Relaxed structures: Fdd2 PtF4(100) on Cmc21 Si2N2O(100)

2 cells of PtF4(100) on 2 of Si2N2O(100), with [001] along [010]; the film is strained by +1.1% and −0.8% in the plane and +0.3% along its normal. The learned potential PET-MAD placed the film on the substrate, for up to three pairs of terminations. DFT then relaxed up to 6 Å on each side of the interface, with the rest of the substrate held and the rest of the film rigid, and the same atoms of each slab alone.

The interface (64 F, 40 N, 20 O, 16 Pt and 40 Si atoms), relaxed in r2SCAN+rVV10:
180
Lattice="0 5.4893 0 -9.6977 0 0 0 0 56" pbc="T T F"
O -9.358 1.614 7.522
O -4.509 1.614 7.522
Si -9.64 1.877 8.991
Si -4.791 1.877 8.991
Si -7.298 3.494 9.55
Si -2.449 3.494 9.55
N -6.482 2.065 9.563
N -1.633 2.065 9.563
N -8.938 3.452 9.587
N -4.09 3.452 9.587
N -6.495 4.841 10.081
N -1.646 4.841 10.081
N -8.952 0.736 10.179
N -4.103 0.736 10.179
Si -7.286 0.851 10.482
Si -2.437 0.851 10.482
Si -9.667 4.72 10.49
Si -4.818 4.72 10.49
O -6.991 1.145 12.054
O -2.143 1.145 12.054
O -9.474 4.321 12.055
O -4.625 4.321 12.055
Si -7.274 0.83 13.624
Si -2.425 0.83 13.624
Si -4.85 4.659 13.624
Si -0.001 4.659 13.624
N -8.948 0.682 13.986
N -4.1 0.682 13.986
N -6.524 4.807 13.986
N -1.675 4.807 13.986
N -6.524 2.062 14.563
N -1.675 2.062 14.563
N -8.948 3.427 14.563
N -4.1 3.427 14.563
Si -4.85 1.915 14.925
Si -0.001 1.915 14.925
Si -7.274 3.575 14.925
Si -2.425 3.575 14.925
O -9.443 1.574 16.493
O -4.594 1.574 16.493
O -7.019 3.915 16.493
O -2.17 3.915 16.493
Si -4.85 1.915 18.061
Si -0.001 1.915 18.061
Si -7.274 3.575 18.061
Si -2.425 3.575 18.061
N -6.524 2.062 18.423
N -1.675 2.062 18.423
N -8.948 3.427 18.423
N -4.1 3.427 18.423
N -8.948 0.682 19
N -4.1 0.682 19
N -6.524 4.807 19
N -1.675 4.807 19
Si -7.274 0.83 19.362
Si -2.425 0.83 19.362
Si -4.85 4.659 19.362
Si -0.001 4.659 19.362
O -7.019 1.171 20.93
O -2.17 1.171 20.93
O -9.443 4.319 20.93
O -4.594 4.319 20.93
Si -7.274 0.83 22.498
Si -2.425 0.83 22.498
Si -4.85 4.659 22.498
Si -0.001 4.659 22.498
N -8.948 0.682 22.86
N -4.1 0.682 22.86
N -6.524 4.807 22.86
N -1.675 4.807 22.86
N -6.524 2.062 23.437
N -1.675 2.062 23.437
N -8.948 3.427 23.437
N -4.1 3.427 23.437
Si -4.85 1.915 23.799
Si -0.001 1.915 23.799
Si -7.274 3.575 23.799
Si -2.425 3.575 23.799
O -6.953 3.926 25.346
O -9.462 1.533 25.357
O -4.583 1.622 25.368
O -2.184 3.893 25.367
Si -9.678 1.922 26.925
Si -4.815 1.954 26.946
Si -7.238 3.6 26.915
Si -2.402 3.607 26.957
N -8.919 3.446 27.181
N -6.488 2.096 27.313
N -1.636 2.106 27.343
N -4.073 3.462 27.352
N -4.045 0.691 27.803
N -1.613 4.877 27.788
N -8.911 0.687 27.866
N -6.51 4.842 27.855
Si -9.67 4.648 28.163
Si -4.841 4.718 28.246
Si -7.244 0.867 28.258
Si -2.391 0.851 28.277
F -9.42 4.076 29.617
O -7.026 1.283 29.836
F -4.737 4.616 29.811
O -2.218 0.973 29.884
F -2.315 3.593 29.952
F -4.579 2.097 30.16
F -9.463 0.873 30.592
Pt -2.966 2.272 31.111
Pt -7.817 0.234 31.197
F -6.137 5.128 32.086
F -1.237 2.431 32.166
F -3.708 0.829 32.319
F -6.195 2.257 32.334
F -3.708 3.527 32.326
F -8.615 4.153 32.268
F -1.358 5.159 32.327
Pt -5.342 0.959 33.395
Pt -0.505 3.878 33.386
F -6.993 0.908 34.479
F -9.356 2.349 34.474
F -2.092 3.644 34.549
F -4.536 4.975 34.523
F -2.17 0.885 34.566
F -4.607 2.192 34.61
F -7.016 3.634 34.57
F -9.446 5.148 34.552
Pt -7.803 2.339 35.675
Pt -2.954 5.084 35.675
F -3.791 0.831 36.833
F -8.617 0.869 36.828
F -6.202 2.245 36.831
F -1.345 2.208 36.814
F -8.64 3.575 36.833
F -3.768 3.613 36.828
F -6.194 4.952 36.814
F -1.353 4.99 36.831
Pt -0.523 0.969 37.979
Pt -5.372 3.714 37.979
F -7.075 0.846 39.109
F -2.11 0.903 39.145
F -4.54 2.269 39.14
F -6.959 3.647 39.145
F -2.226 3.591 39.109
F -9.389 5.014 39.14
F -9.492 2.221 39.173
F -4.644 4.966 39.173
Pt -2.954 2.339 40.304
Pt -7.803 5.084 40.304
F -6.194 2.208 41.444
F -1.345 4.952 41.444
F -8.64 0.831 41.463
F -3.768 0.869 41.457
F -1.353 2.245 41.461
F -8.617 3.613 41.457
F -3.791 3.575 41.463
F -6.202 4.99 41.461
Pt -5.372 0.969 42.609
Pt -0.523 3.714 42.609
F -7.093 1.008 43.588
F -2.244 3.752 43.588
F -4.623 2.316 43.684
F -9.472 5.06 43.684
F -9.448 2.424 44.063
F -4.599 5.169 44.063
F -2.213 0.998 44.331
F -7.062 3.743 44.331
Pt -7.763 2.145 45.073
Pt -2.914 4.89 45.073
F -8.354 0.322 45.709
F -3.506 3.067 45.709
F -6.075 1.535 45.887
F -1.226 4.28 45.887
F -3.538 0.346 46.701
F -8.387 3.091 46.701
Pt -4.579 2.14 47.13
Pt -9.427 4.884 47.13
F -0.714 0.988 47.376
F -5.562 3.732 47.376
F -3.191 2.619 48.304
F -8.04 5.364 48.304
F -5.477 1.153 48.442
F -0.628 3.898 48.442

The strained slab of Fdd2 PtF4(100) alone (64 F and 16 Pt atoms), relaxed in r2SCAN+rVV10:
80
Lattice="0 5.4893 0 -9.6977 0 0 0 0 32" pbc="T T F"
F -7.788 2.523 6.695
F -2.956 5.288 6.704
F -0.608 1.175 7.045
F -5.441 3.89 7.039
F -3.028 2.354 7.592
F -7.856 5.088 7.552
Pt -2.125 0.791 8.049
Pt -6.966 3.526 8.037
F -6.025 1.722 8.559
F -1.171 4.476 8.553
F -3.703 0.169 9.19
F -8.551 2.921 9.18
F -1.194 1.775 9.547
F -6.047 4.518 9.539
Pt -5.316 0.779 10.119
Pt -0.465 3.53 10.114
F -4.554 2.369 10.814
F -9.399 5.123 10.799
F -6.997 1.02 11.207
F -2.144 3.768 11.207
F -2.208 0.906 11.489
F -7.058 3.649 11.487
F -9.469 2.337 11.557
F -4.622 5.075 11.56
Pt -7.788 2.322 12.572
Pt -2.94 5.066 12.572
F -3.777 0.813 13.73
F -8.602 0.851 13.725
F -6.187 2.228 13.728
F -1.331 2.19 13.711
F -8.626 3.558 13.73
F -3.753 3.596 13.725
F -6.18 4.935 13.711
F -1.338 4.973 13.728
Pt -0.508 0.952 14.876
Pt -5.357 3.696 14.876
F -7.06 0.829 16.006
F -2.095 0.885 16.042
F -4.525 2.252 16.037
F -6.944 3.63 16.042
F -2.211 3.574 16.006
F -9.374 4.997 16.037
F -9.478 2.204 16.07
F -4.629 4.949 16.07
Pt -2.94 2.322 17.201
Pt -7.788 5.066 17.201
F -6.18 2.19 18.341
F -1.331 4.935 18.341
F -8.626 0.813 18.36
F -3.753 0.851 18.354
F -1.338 2.228 18.358
F -8.602 3.596 18.354
F -3.777 3.558 18.36
F -6.187 4.973 18.358
Pt -5.357 0.952 19.506
Pt -0.508 3.696 19.506
F -7.078 0.99 20.486
F -2.229 3.735 20.486
F -4.608 2.298 20.581
F -9.457 5.043 20.581
F -9.433 2.406 20.96
F -4.584 5.151 20.96
F -2.199 0.981 21.229
F -7.048 3.725 21.229
Pt -7.748 2.127 21.971
Pt -2.899 4.872 21.971
F -8.34 0.304 22.606
F -3.491 3.049 22.606
F -6.06 1.518 22.784
F -1.211 4.262 22.784
F -3.523 0.328 23.598
F -8.372 3.073 23.598
Pt -4.564 2.122 24.027
Pt -9.413 4.867 24.027
F -0.699 0.97 24.274
F -5.548 3.715 24.274
F -3.177 2.601 25.201
F -8.025 5.346 25.201
F -5.462 1.136 25.339
F -0.613 3.881 25.339
